Relaxed structures from a DFT study of an adlayer of BH on Cu(111)

They can include metastable forms and reference structures, such as a clean host or a free molecule. Learned potentials proposed many of the starting structures, and made any amorphous part.

A slab (B14Cu64H14), relaxed in rev-vdW-DF2 with the first 32 atoms held:
92
Lattice="10.2041 0 0 -5.102 8.837 0 0 0 22.5" pbc="T T F"
Cu 1.276 0.736 6
Cu 3.826 0.736 6
Cu 6.378 0.736 6
Cu 8.929 0.736 6
Cu 0 2.946 6
Cu 2.551 2.946 6
Cu 5.102 2.946 6
Cu 7.653 2.946 6
Cu -1.276 5.155 6
Cu 1.275 5.155 6
Cu 3.826 5.155 6
Cu 6.378 5.155 6
Cu -2.551 7.364 6
Cu 0 7.364 6
Cu 2.551 7.364 6
Cu 5.102 7.364 6
Cu 0 0 8.083
Cu 2.551 0 8.083
Cu 5.102 0 8.083
Cu 7.653 0 8.083
Cu -1.276 2.209 8.083
Cu 1.275 2.209 8.083
Cu 3.826 2.209 8.083
Cu 6.378 2.209 8.083
Cu -2.551 4.418 8.083
Cu 0 4.418 8.083
Cu 2.551 4.418 8.083
Cu 5.102 4.418 8.083
Cu -3.827 6.628 8.083
Cu -1.276 6.628 8.083
Cu 1.276 6.628 8.083
Cu 3.826 6.628 8.083
Cu 7.642 1.489 10.12
Cu -1.282 3.69 10.118
Cu -2.595 5.881 10.132
Cu -3.847 8.115 10.148
Cu 0.019 1.491 10.184
Cu 2.538 1.498 10.205
Cu 5.071 1.501 10.19
Cu 1.257 3.719 10.166
Cu 3.812 3.681 10.167
Cu 6.348 3.694 10.186
Cu -0.025 5.927 10.156
Cu 2.516 5.898 10.168
Cu 5.073 5.892 10.19
Cu -1.308 8.121 10.17
Cu 1.255 8.114 10.156
Cu 3.81 8.11 10.153
Cu 8.901 0.742 12.173
Cu 6.408 0.771 12.173
Cu 7.651 2.96 12.16
Cu -1.324 5.184 12.16
Cu 3.769 5.164 12.22
Cu -2.59 7.275 12.182
Cu 2.533 7.406 12.232
Cu 5.048 7.386 12.248
Cu 1.259 0.719 12.322
Cu 3.835 0.807 12.294
Cu 0.006 2.898 12.254
Cu 2.487 2.963 12.263
Cu 5.085 3.001 12.309
Cu 6.314 5.174 12.295
Cu 1.134 5.348 12.303
Cu -0.039 7.487 12.265
B -1.366 3.212 13.818
B -0.101 4.299 13.764
B 2.61 5.889 13.781
B -3.797 8.008 13.815
B 2.578 0.226 14.007
B 2.806 4.198 13.956
B 1.323 3.282 14.121
H 0.153 7.779 14.143
B -0.887 8.431 14.081
B 7.348 2.432 14.179
B 6.046 3.532 14.184
B 4.385 2.922 14.312
H 6.243 4.736 14.328
B -2.311 7.412 14.348
H 5.345 7.742 14.34
H 3.029 6.853 14.388
B 3.891 1.307 14.454
H 7.235 1.263 14.491
H -1.109 4.517 14.505
B 1.307 4.984 14.546
H 1.179 2.377 14.892
H 3.604 3.813 14.939
H 2.716 1.198 15.003
H 8.461 2.689 14.968
H 4.641 0.537 15.147
H -2.151 6.546 15.159
H 5.287 3.207 15.253
H 1.063 5.45 15.63

A slab (B14Cu64H14), relaxed in rev-vdW-DF2 with the first 32 atoms held:
92
Lattice="10.2041 0 0 -5.102 8.837 0 0 0 22.5" pbc="T T F"
Cu 1.276 0.736 6
Cu 3.826 0.736 6
Cu 6.378 0.736 6
Cu 8.929 0.736 6
Cu 0 2.946 6
Cu 2.551 2.946 6
Cu 5.102 2.946 6
Cu 7.653 2.946 6
Cu -1.276 5.155 6
Cu 1.275 5.155 6
Cu 3.826 5.155 6
Cu 6.378 5.155 6
Cu -2.551 7.364 6
Cu 0 7.364 6
Cu 2.551 7.364 6
Cu 5.102 7.364 6
Cu 0 0 8.083
Cu 2.551 0 8.083
Cu 5.102 0 8.083
Cu 7.653 0 8.083
Cu -1.276 2.209 8.083
Cu 1.275 2.209 8.083
Cu 3.826 2.209 8.083
Cu 6.378 2.209 8.083
Cu -2.551 4.418 8.083
Cu 0 4.418 8.083
Cu 2.551 4.418 8.083
Cu 5.102 4.418 8.083
Cu -3.827 6.628 8.083
Cu -1.276 6.628 8.083
Cu 1.276 6.628 8.083
Cu 3.826 6.628 8.083
Cu 5.067 1.494 10.129
Cu 7.653 1.479 10.145
Cu 6.376 3.697 10.127
Cu 2.515 5.91 10.12
Cu 5.069 5.912 10.139
Cu 1.24 8.111 10.127
Cu 3.807 8.128 10.129
Cu 2.523 1.51 10.209
Cu -1.281 3.687 10.185
Cu 1.258 3.687 10.153
Cu 3.806 3.704 10.163
Cu -2.569 5.91 10.19
Cu -0.054 5.881 10.176
Cu -3.822 8.139 10.189
Cu -1.324 8.103 10.175
Cu 0.014 1.501 10.255
Cu 6.33 0.752 12.148
Cu 5.069 7.385 12.15
Cu 3.838 0.785 12.22
Cu 8.905 0.774 12.239
Cu 7.596 2.865 12.201
Cu 5.095 2.971 12.179
Cu 1.201 5.179 12.192
Cu 3.747 5.236 12.207
Cu 6.262 5.18 12.169
Cu -0.025 7.338 12.199
Cu 2.497 7.426 12.174
Cu 0.034 3.016 12.349
Cu 2.606 3.019 12.318
Cu -1.39 5.131 12.393
Cu -2.628 7.285 12.391
Cu 1.34 0.885 12.458
B 2.535 6.069 13.739
B -1.197 8.11 13.681
B 5.043 8.801 13.681
B 7.173 4.196 13.754
H 6.183 4.863 14.006
H -0.079 7.734 14.046
H 9.038 0.375 14.054
B 1.5 3.516 14.133
B 2.956 4.442 14.057
B 0.099 4.475 14.137
H 2.576 7.227 14.124
B -4.247 7.409 14.132
B 2.938 0.573 14.206
B -1.452 3.952 14.21
B 7.555 2.773 14.454
B -2.604 7.719 14.614
B 1.318 0.19 14.688
H 1.374 2.492 14.721
H -1.36 2.694 14.681
H 0.345 5.674 14.65
H 5.388 6.534 14.73
H 3.457 1.454 14.843
H 3.922 4.239 14.759
B 1.539 5.066 14.932
H 7.104 1.943 15.181
H -2.231 7.096 15.579
H 0.951 0.678 15.73
H 1.608 5.242 16.117

A slab (B14Cu64H14), relaxed in rev-vdW-DF2 with the first 32 atoms held:
92
Lattice="10.2041 0 0 -5.102 8.837 0 0 0 22.5" pbc="T T F"
Cu 1.276 0.736 6
Cu 3.826 0.736 6
Cu 6.378 0.736 6
Cu 8.929 0.736 6
Cu 0 2.946 6
Cu 2.551 2.946 6
Cu 5.102 2.946 6
Cu 7.653 2.946 6
Cu -1.276 5.155 6
Cu 1.275 5.155 6
Cu 3.826 5.155 6
Cu 6.378 5.155 6
Cu -2.551 7.364 6
Cu 0 7.364 6
Cu 2.551 7.364 6
Cu 5.102 7.364 6
Cu 0 0 8.083
Cu 2.551 0 8.083
Cu 5.102 0 8.083
Cu 7.653 0 8.083
Cu -1.276 2.209 8.083
Cu 1.275 2.209 8.083
Cu 3.826 2.209 8.083
Cu 6.378 2.209 8.083
Cu -2.551 4.418 8.083
Cu 0 4.418 8.083
Cu 2.551 4.418 8.083
Cu 5.102 4.418 8.083
Cu -3.827 6.628 8.083
Cu -1.276 6.628 8.083
Cu 1.276 6.628 8.083
Cu 3.826 6.628 8.083
Cu 5.065 1.487 10.131
Cu 7.654 1.463 10.13
Cu 3.802 3.695 10.144
Cu 6.372 3.695 10.117
Cu 2.505 5.906 10.134
Cu 5.074 5.909 10.126
Cu 1.244 8.104 10.127
Cu 3.821 8.127 10.117
Cu 2.522 1.518 10.218
Cu -1.282 3.679 10.18
Cu 1.249 3.703 10.201
Cu -2.564 5.908 10.185
Cu -0.056 5.882 10.185
Cu -3.817 8.142 10.184
Cu -1.324 8.107 10.174
Cu 0.019 1.51 10.266
Cu 5.087 7.374 12.142
Cu 6.327 0.74 12.153
Cu 3.833 0.783 12.239
Cu 8.915 0.773 12.239
Cu 7.554 2.832 12.156
Cu 5.073 2.966 12.17
Cu 3.777 5.206 12.166
Cu 6.278 5.159 12.164
Cu -0.028 7.381 12.19
Cu 2.536 7.448 12.158
Cu 2.596 3.026 12.345
Cu 1.177 5.275 12.267
Cu 0.032 2.991 12.402
Cu -1.378 5.116 12.377
Cu -2.624 7.274 12.383
Cu 1.352 0.887 12.482
B 7.267 4.184 13.704
B 2.61 6.03 13.666
B -1.2 8.086 13.684
B 5.058 8.792 13.684
B 0.21 4.367 13.973
H 2.722 7.192 14.043
H -0.085 7.677 14.03
H 9.046 0.344 14.059
B -1.352 3.785 14.084
B 3.063 4.39 14.077
H 6.328 4.832 14.117
B -4.235 7.39 14.113
B 2.948 0.54 14.243
B 1.661 3.424 14.272
B 7.568 2.716 14.391
H -1.357 2.519 14.597
B -2.6 7.685 14.619
B 1.324 0.158 14.712
H 4.06 4.221 14.741
B 1.573 5.11 14.688
H 5.387 6.506 14.685
H 3.491 1.396 14.891
H 1.49 2.525 15.027
H -0.638 4.459 14.997
H 7.031 2.006 15.183
H -2.236 7.048 15.579
H 0.953 0.612 15.767
H 1.378 5.558 15.789

A slab (B14Cu64H14), relaxed in rev-vdW-DF2 with the first 32 atoms held:
92
Lattice="10.2041 0 0 -5.102 8.837 0 0 0 22.5" pbc="T T F"
Cu 1.276 0.736 6
Cu 3.826 0.736 6
Cu 6.378 0.736 6
Cu 8.929 0.736 6
Cu 0 2.946 6
Cu 2.551 2.946 6
Cu 5.102 2.946 6
Cu 7.653 2.946 6
Cu -1.276 5.155 6
Cu 1.275 5.155 6
Cu 3.826 5.155 6
Cu 6.378 5.155 6
Cu -2.551 7.364 6
Cu 0 7.364 6
Cu 2.551 7.364 6
Cu 5.102 7.364 6
Cu 0 0 8.083
Cu 2.551 0 8.083
Cu 5.102 0 8.083
Cu 7.653 0 8.083
Cu -1.276 2.209 8.083
Cu 1.275 2.209 8.083
Cu 3.826 2.209 8.083
Cu 6.378 2.209 8.083
Cu -2.551 4.418 8.083
Cu 0 4.418 8.083
Cu 2.551 4.418 8.083
Cu 5.102 4.418 8.083
Cu -3.827 6.628 8.083
Cu -1.276 6.628 8.083
Cu 1.276 6.628 8.083
Cu 3.826 6.628 8.083
Cu -1.298 3.691 10.116
Cu -2.603 5.881 10.103
Cu -0.027 5.928 10.146
Cu -3.862 8.126 10.107
Cu -0.011 1.507 10.161
Cu 2.554 1.512 10.181
Cu 5.076 1.489 10.209
Cu 7.645 1.468 10.158
Cu 1.25 3.723 10.163
Cu 3.813 3.686 10.159
Cu 6.343 3.681 10.174
Cu 2.516 5.906 10.18
Cu 5.064 5.902 10.199
Cu -1.299 8.147 10.157
Cu 1.262 8.11 10.19
Cu 3.821 8.107 10.202
Cu -1.352 5.204 12.147
Cu -2.599 7.314 12.075
Cu 6.407 0.746 12.231
Cu 1.261 0.819 12.171
Cu -0.03 2.953 12.241
Cu 2.465 2.99 12.249
Cu 7.633 2.955 12.164
Cu 3.777 5.149 12.23
Cu 6.32 5.149 12.249
Cu 8.95 0.714 12.273
Cu 5.054 2.954 12.284
Cu 1.118 5.385 12.315
Cu 5.138 7.344 12.342
Cu 2.546 7.399 12.276
Cu -0.079 7.498 12.281
Cu 3.801 0.788 12.404
B -1.402 3.24 13.822
B -0.149 4.349 13.764
B 2.637 5.856 13.807
B -1.62 7.987 13.833
B -4.52 8.672 13.88
B 2.22 0.267 14.045
B 2.761 4.158 13.967
B 1.246 3.319 14.136
B -3.353 7.438 14.114
B 7.358 2.337 14.158
B 4.279 2.624 14.236
B 5.944 3.29 14.221
H 7.364 1.146 14.419
H 6.036 4.483 14.448
H 3.114 6.801 14.398
H -0.794 7.351 14.436
H -1.176 4.524 14.508
B 1.279 5.022 14.537
H 9.881 0.231 14.576
B 3.69 1.027 14.641
H 1.073 2.43 14.909
H 3.576 3.64 14.863
H -3.382 6.563 14.935
H 2.436 1.154 15.036
H 8.43 2.68 14.963
H 5.199 2.784 15.201
H 4.289 0.528 15.559
H 1.038 5.513 15.609

A slab (B16Cu64H16), relaxed in rev-vdW-DF2 with the first 32 atoms held:
96
Lattice="10.2041 0 0 -5.102 8.837 0 0 0 22.5" pbc="T T F"
Cu 1.276 0.736 6
Cu 3.826 0.736 6
Cu 6.378 0.736 6
Cu 8.929 0.736 6
Cu 0 2.946 6
Cu 2.551 2.946 6
Cu 5.102 2.946 6
Cu 7.653 2.946 6
Cu -1.276 5.155 6
Cu 1.275 5.155 6
Cu 3.826 5.155 6
Cu 6.378 5.155 6
Cu -2.551 7.364 6
Cu 0 7.364 6
Cu 2.551 7.364 6
Cu 5.102 7.364 6
Cu 0 0 8.083
Cu 2.551 0 8.083
Cu 5.102 0 8.083
Cu 7.653 0 8.083
Cu -1.276 2.209 8.083
Cu 1.275 2.209 8.083
Cu 3.826 2.209 8.083
Cu 6.378 2.209 8.083
Cu -2.551 4.418 8.083
Cu 0 4.418 8.083
Cu 2.551 4.418 8.083
Cu 5.102 4.418 8.083
Cu -3.827 6.628 8.083
Cu -1.276 6.628 8.083
Cu 1.276 6.628 8.083
Cu 3.826 6.628 8.083
Cu 7.65 1.483 10.13
Cu -1.278 3.7 10.107
Cu -0.029 5.929 10.134
Cu 5.068 5.865 10.145
Cu 3.805 8.114 10.118
Cu 0.015 1.474 10.212
Cu 2.524 1.499 10.247
Cu 5.067 1.501 10.187
Cu 1.251 3.715 10.16
Cu 3.81 3.672 10.159
Cu 6.36 3.696 10.171
Cu -2.61 5.914 10.179
Cu 2.519 5.899 10.161
Cu -3.822 8.135 10.162
Cu -1.331 8.125 10.216
Cu 1.254 8.125 10.152
Cu 7.675 2.956 12.129
Cu -1.323 5.185 12.149
Cu 5.083 7.326 12.089
Cu 8.91 0.731 12.212
Cu 6.389 0.786 12.189
Cu 0.009 2.919 12.245
Cu 3.763 5.164 12.214
Cu 2.524 7.402 12.206
Cu -0.024 7.479 12.225
Cu 3.817 0.826 12.336
Cu 2.498 2.999 12.268
Cu 5.093 3.008 12.277
Cu 6.328 5.176 12.31
Cu 1.122 5.334 12.276
Cu -2.586 7.305 12.38
Cu 1.293 0.807 12.504
B 4.964 8.621 13.665
B -1.36 3.175 13.823
B -0.112 4.284 13.772
B 2.557 5.92 13.752
B -1.164 8.191 13.831
B 2.803 4.246 13.955
H 8.977 0.186 14.054
B 7.335 2.417 14.123
B 6.108 3.586 14.11
B 5.912 7.221 14.072
B 1.345 3.32 14.152
H 6.413 4.762 14.213
H -0.152 7.641 14.223
B 2.721 0.427 14.262
B 4.449 2.989 14.277
H 2.949 6.914 14.309
H 7.134 1.262 14.421
H -1.141 4.486 14.498
B 1.283 5.019 14.529
B 4.156 1.337 14.607
B -2.664 7.564 14.597
H 5.32 6.377 14.689
B -3.934 8.807 14.752
H 1.218 2.445 14.945
H 8.474 2.593 14.933
H 3.626 3.857 14.912
H 2.997 1.326 15.208
H 5.344 3.412 15.185
H 4.96 0.844 15.357
H -2.262 6.897 15.518
H 1.028 5.516 15.595
H 0.816 0.403 15.822

A slab (B16Cu64H16), relaxed in rev-vdW-DF2 with the first 32 atoms held:
96
Lattice="10.2041 0 0 -5.102 8.837 0 0 0 22.5" pbc="T T F"
Cu 1.276 0.736 6
Cu 3.826 0.736 6
Cu 6.378 0.736 6
Cu 8.929 0.736 6
Cu 0 2.946 6
Cu 2.551 2.946 6
Cu 5.102 2.946 6
Cu 7.653 2.946 6
Cu -1.276 5.155 6
Cu 1.275 5.155 6
Cu 3.826 5.155 6
Cu 6.378 5.155 6
Cu -2.551 7.364 6
Cu 0 7.364 6
Cu 2.551 7.364 6
Cu 5.102 7.364 6
Cu 0 0 8.083
Cu 2.551 0 8.083
Cu 5.102 0 8.083
Cu 7.653 0 8.083
Cu -1.276 2.209 8.083
Cu 1.275 2.209 8.083
Cu 3.826 2.209 8.083
Cu 6.378 2.209 8.083
Cu -2.551 4.418 8.083
Cu 0 4.418 8.083
Cu 2.551 4.418 8.083
Cu 5.102 4.418 8.083
Cu -3.827 6.628 8.083
Cu -1.276 6.628 8.083
Cu 1.276 6.628 8.083
Cu 3.826 6.628 8.083
Cu 5.073 1.48 10.12
Cu -1.288 3.686 10.125
Cu 6.373 3.694 10.095
Cu -2.597 5.925 10.14
Cu -0.001 5.918 10.128
Cu 3.808 8.106 10.121
Cu -0.002 1.481 10.227
Cu 2.502 1.522 10.201
Cu 7.64 1.475 10.163
Cu 1.235 3.705 10.218
Cu 3.777 3.678 10.198
Cu 2.537 5.883 10.209
Cu 5.055 5.863 10.155
Cu -3.831 8.136 10.181
Cu -1.323 8.112 10.169
Cu 1.274 8.113 10.172
Cu 5.098 2.961 12.135
Cu -1.3 5.2 12.111
Cu 5.073 7.315 12.12
Cu 8.875 0.714 12.222
Cu 3.78 0.836 12.194
Cu 6.334 0.784 12.241
Cu 7.633 2.946 12.171
Cu 6.343 5.148 12.19
Cu -0.026 7.438 12.187
Cu 2.559 7.358 12.248
Cu -0.105 2.923 12.33
Cu 1.177 5.311 12.281
Cu 1.286 0.856 12.448
Cu 2.446 3.019 12.413
Cu 3.8 5.104 12.387
Cu -2.607 7.294 12.356
B -0.242 4.36 13.748
B -1.21 8.207 13.656
B 5.012 8.717 13.656
H 9.009 0.284 14.039
B 6.043 2.336 14.027
B 6.921 3.813 14.018
B 2.596 5.916 13.956
B -4.185 7.364 14.037
H -0.088 7.819 14.013
B -1.655 3.326 14.133
B 2.87 0.619 14.201
B 1.113 3.392 14.213
B 5.225 3.731 14.208
H 6.817 5.01 14.202
B 2.507 4.269 14.26
H 6.438 1.319 14.531
H 4.84 2.491 14.534
B 1.061 5.172 14.503
H 2.789 6.989 14.462
H -1.224 4.48 14.624
H 5.51 6.457 14.622
B -2.583 7.735 14.583
B 1.276 0.133 14.681
H 8.818 2.398 14.842
B 4.035 4.747 14.839
H 3.319 1.487 14.91
H 0.941 2.536 15.021
H 3.213 3.824 15.292
H 0.69 5.787 15.47
H -2.201 7.114 15.546
H 0.889 0.543 15.747
H 4.22 5.443 15.796

A slab (B16Cu64H16), relaxed in rev-vdW-DF2 with the first 32 atoms held:
96
Lattice="10.2041 0 0 -5.102 8.837 0 0 0 22.5" pbc="T T F"
Cu 1.276 0.736 6
Cu 3.826 0.736 6
Cu 6.378 0.736 6
Cu 8.929 0.736 6
Cu 0 2.946 6
Cu 2.551 2.946 6
Cu 5.102 2.946 6
Cu 7.653 2.946 6
Cu -1.276 5.155 6
Cu 1.275 5.155 6
Cu 3.826 5.155 6
Cu 6.378 5.155 6
Cu -2.551 7.364 6
Cu 0 7.364 6
Cu 2.551 7.364 6
Cu 5.102 7.364 6
Cu 0 0 8.083
Cu 2.551 0 8.083
Cu 5.102 0 8.083
Cu 7.653 0 8.083
Cu -1.276 2.209 8.083
Cu 1.275 2.209 8.083
Cu 3.826 2.209 8.083
Cu 6.378 2.209 8.083
Cu -2.551 4.418 8.083
Cu 0 4.418 8.083
Cu 2.551 4.418 8.083
Cu 5.102 4.418 8.083
Cu -3.827 6.628 8.083
Cu -1.276 6.628 8.083
Cu 1.276 6.628 8.083
Cu 3.826 6.628 8.083
Cu 5.076 1.457 10.089
Cu 6.392 3.694 10.103
Cu -0.019 5.904 10.147
Cu 3.82 8.115 10.124
Cu 0.01 1.498 10.245
Cu 2.513 1.536 10.195
Cu 7.649 1.478 10.175
Cu -1.292 3.673 10.154
Cu 1.238 3.718 10.204
Cu 3.779 3.701 10.151
Cu -2.601 5.922 10.166
Cu 2.537 5.897 10.201
Cu 5.073 5.881 10.167
Cu -3.82 8.148 10.188
Cu -1.32 8.098 10.158
Cu 1.276 8.104 10.162
Cu 5.04 2.914 12.035
Cu 5.1 7.346 12.144
Cu 8.913 0.725 12.234
Cu 3.786 0.791 12.156
Cu 6.352 0.777 12.228
Cu 6.323 5.13 12.237
Cu -1.329 5.168 12.16
Cu -0.016 7.429 12.178
Cu 2.581 7.38 12.238
Cu 7.664 2.891 12.256
Cu 3.817 5.125 12.342
Cu 1.204 5.334 12.283
Cu 1.315 0.873 12.442
Cu -0.048 2.961 12.355
Cu 2.471 3.028 12.381
Cu -2.597 7.276 12.387
B -1.178 8.209 13.651
B 5.054 8.769 13.681
B -0.137 4.464 13.766
B 6.192 2.47 13.889
B 7.011 3.969 13.857
H 4.9 2.75 13.958
B 5.386 4.047 13.957
B 2.691 5.943 13.952
H -0.056 7.804 13.992
H 9.049 0.336 14.066
B -4.139 7.423 14.07
B 2.938 0.661 14.187
B 1.174 3.436 14.207
B 2.601 4.286 14.194
B -1.585 3.605 14.315
H 2.883 7.031 14.427
B 1.189 5.213 14.53
H 6.286 1.525 14.627
B -2.535 7.788 14.611
B 1.338 0.199 14.68
H -0.942 4.724 14.732
H 5.574 6.518 14.666
H 7.605 4.488 14.846
B 4.12 4.826 14.759
H 3.431 1.536 14.855
H 1.019 2.587 15.026
H -1.419 2.716 15.1
H 3.382 3.795 15.138
H 0.892 5.801 15.538
H -2.166 7.189 15.595
H 0.954 0.633 15.738
H 4.272 5.442 15.776

A slab (B16Cu64H16), relaxed in rev-vdW-DF2 with the first 32 atoms held:
96
Lattice="10.2041 0 0 -5.102 8.837 0 0 0 22.5" pbc="T T F"
Cu 1.276 0.736 6
Cu 3.826 0.736 6
Cu 6.378 0.736 6
Cu 8.929 0.736 6
Cu 0 2.946 6
Cu 2.551 2.946 6
Cu 5.102 2.946 6
Cu 7.653 2.946 6
Cu -1.276 5.155 6
Cu 1.275 5.155 6
Cu 3.826 5.155 6
Cu 6.378 5.155 6
Cu -2.551 7.364 6
Cu 0 7.364 6
Cu 2.551 7.364 6
Cu 5.102 7.364 6
Cu 0 0 8.083
Cu 2.551 0 8.083
Cu 5.102 0 8.083
Cu 7.653 0 8.083
Cu -1.276 2.209 8.083
Cu 1.275 2.209 8.083
Cu 3.826 2.209 8.083
Cu 6.378 2.209 8.083
Cu -2.551 4.418 8.083
Cu 0 4.418 8.083
Cu 2.551 4.418 8.083
Cu 5.102 4.418 8.083
Cu -3.827 6.628 8.083
Cu -1.276 6.628 8.083
Cu 1.276 6.628 8.083
Cu 3.826 6.628 8.083
Cu 5.093 1.519 10.102
Cu 7.678 1.47 10.123
Cu -1.272 3.693 10.111
Cu -0.05 5.894 10.132
Cu 2.519 5.88 10.145
Cu 1.256 8.104 10.105
Cu 3.839 8.103 10.127
Cu 0.014 1.497 10.249
Cu 2.511 1.528 10.183
Cu 1.24 3.694 10.206
Cu 6.324 3.703 10.16
Cu -2.599 5.925 10.19
Cu 5.065 5.881 10.181
Cu -3.813 8.147 10.177
Cu -1.315 8.109 10.166
Cu 3.821 3.667 10.276
Cu 3.832 0.834 12.097
Cu 6.364 0.753 12.086
Cu 7.607 2.919 12.07
Cu 2.55 7.448 12.135
Cu 8.929 0.732 12.243
Cu -1.371 5.143 12.199
Cu 1.119 5.25 12.219
Cu 5.158 7.346 12.165
Cu -0.003 7.391 12.179
Cu 6.306 5.142 12.29
Cu 3.738 5.232 12.293
Cu 1.357 0.88 12.434
Cu -0.083 2.913 12.417
Cu 2.488 3.074 12.4
Cu -2.513 7.344 12.413
Cu 5.088 2.934 12.574
B 2.345 6.127 13.684
B 5.113 8.744 13.691
B -0.928 8.402 13.78
B -1.722 3.566 13.888
B 6.723 3.641 13.855
B -0.238 4.341 13.864
B 4.513 1.405 14.039
H 9.102 0.267 14.075
B 2.957 0.658 14.14
B 2.67 4.511 14.123
H 2.605 7.244 14.099
B -4.068 7.411 14.113
B 1.29 3.513 14.243
H 6.402 4.788 14.179
H 0.058 7.839 14.205
B 1.108 5.219 14.54
B -2.431 7.812 14.59
B 1.383 0.225 14.684
H 3.414 1.727 14.771
B 5.607 2.607 14.752
H -1.179 4.46 14.757
H 5.624 6.551 14.785
H 5.56 1.264 14.891
H 3.59 4.377 14.889
H 7.891 1.612 14.969
H 1.151 2.63 15.03
B 7.441 2.72 15.156
H 0.789 5.807 15.542
H 4.979 3.107 15.639
H -2.018 7.226 15.558
H 1.042 0.704 15.734
H 7.55 3.211 16.248

A slab (B17Cu64H17), relaxed in rev-vdW-DF2 with the first 32 atoms held:
98
Lattice="10.2041 0 0 -5.102 8.837 0 0 0 22.5" pbc="T T F"
Cu 1.276 0.736 6
Cu 3.826 0.736 6
Cu 6.378 0.736 6
Cu 8.929 0.736 6
Cu 0 2.946 6
Cu 2.551 2.946 6
Cu 5.102 2.946 6
Cu 7.653 2.946 6
Cu -1.276 5.155 6
Cu 1.275 5.155 6
Cu 3.826 5.155 6
Cu 6.378 5.155 6
Cu -2.551 7.364 6
Cu 0 7.364 6
Cu 2.551 7.364 6
Cu 5.102 7.364 6
Cu 0 0 8.083
Cu 2.551 0 8.083
Cu 5.102 0 8.083
Cu 7.653 0 8.083
Cu -1.276 2.209 8.083
Cu 1.275 2.209 8.083
Cu 3.826 2.209 8.083
Cu 6.378 2.209 8.083
Cu -2.551 4.418 8.083
Cu 0 4.418 8.083
Cu 2.551 4.418 8.083
Cu 5.102 4.418 8.083
Cu -3.827 6.628 8.083
Cu -1.276 6.628 8.083
Cu 1.276 6.628 8.083
Cu 3.826 6.628 8.083
Cu -0.025 1.499 10.144
Cu 2.543 1.495 10.146
Cu 3.816 3.677 10.15
Cu 1.254 8.09 10.143
Cu 3.801 8.115 10.131
Cu 5.079 1.491 10.158
Cu 7.625 1.483 10.184
Cu -1.298 3.694 10.159
Cu 1.263 3.698 10.156
Cu 6.381 3.69 10.171
Cu -2.586 5.921 10.19
Cu -0.013 5.896 10.154
Cu 2.557 5.887 10.156
Cu 5.09 5.911 10.159
Cu -3.849 8.131 10.193
Cu -1.337 8.12 10.168
Cu 6.354 0.688 12.21
Cu 8.896 0.72 12.198
Cu 1.267 0.885 12.24
Cu 3.839 5.146 12.227
Cu -1.312 5.197 12.21
Cu 1.273 5.213 12.247
Cu 6.339 5.173 12.234
Cu 2.51 7.342 12.201
Cu -0.125 7.382 12.193
Cu 5.015 7.375 12.219
Cu 3.777 0.84 12.266
Cu 7.669 2.921 12.313
Cu 0.002 3 12.264
Cu 2.53 3.03 12.286
Cu 5.144 2.954 12.251
Cu -2.701 7.333 12.403
B -0.194 1.339 13.809
B -1.481 8.266 13.752
B 5.037 0.459 13.967
B 6.119 3.857 13.996
B -0.159 4.496 13.982
H 6.529 5.028 13.986
B 4.466 8.532 14.034
H 6.246 0.306 14.051
B 2.414 0.741 14.068
B 3.912 1.955 14.099
B -1.123 3.036 14.086
B 4.22 3.647 14.052
B 2.979 4.862 14.206
H -0.895 5.447 14.198
B 5.751 7.41 14.232
B 1.469 3.965 14.263
B 7.345 2.774 14.426
B 1.327 5.556 14.379
H 3.353 5.907 14.68
B -2.839 7.906 14.681
H -0.492 8.323 14.719
H 3.495 8.29 14.719
H -0.458 2.113 14.827
H 1.522 2.928 14.83
B 0.876 0.245 14.853
H 4.855 1.437 14.886
H 2.89 1.642 14.923
H 5.157 4.014 14.924
H 5.472 6.44 14.875
H 1.122 6.556 14.988
H 7.211 1.762 15.057
H -1.872 3.472 15.072
H -2.462 7.5 15.756
H 0.759 0.494 16.028
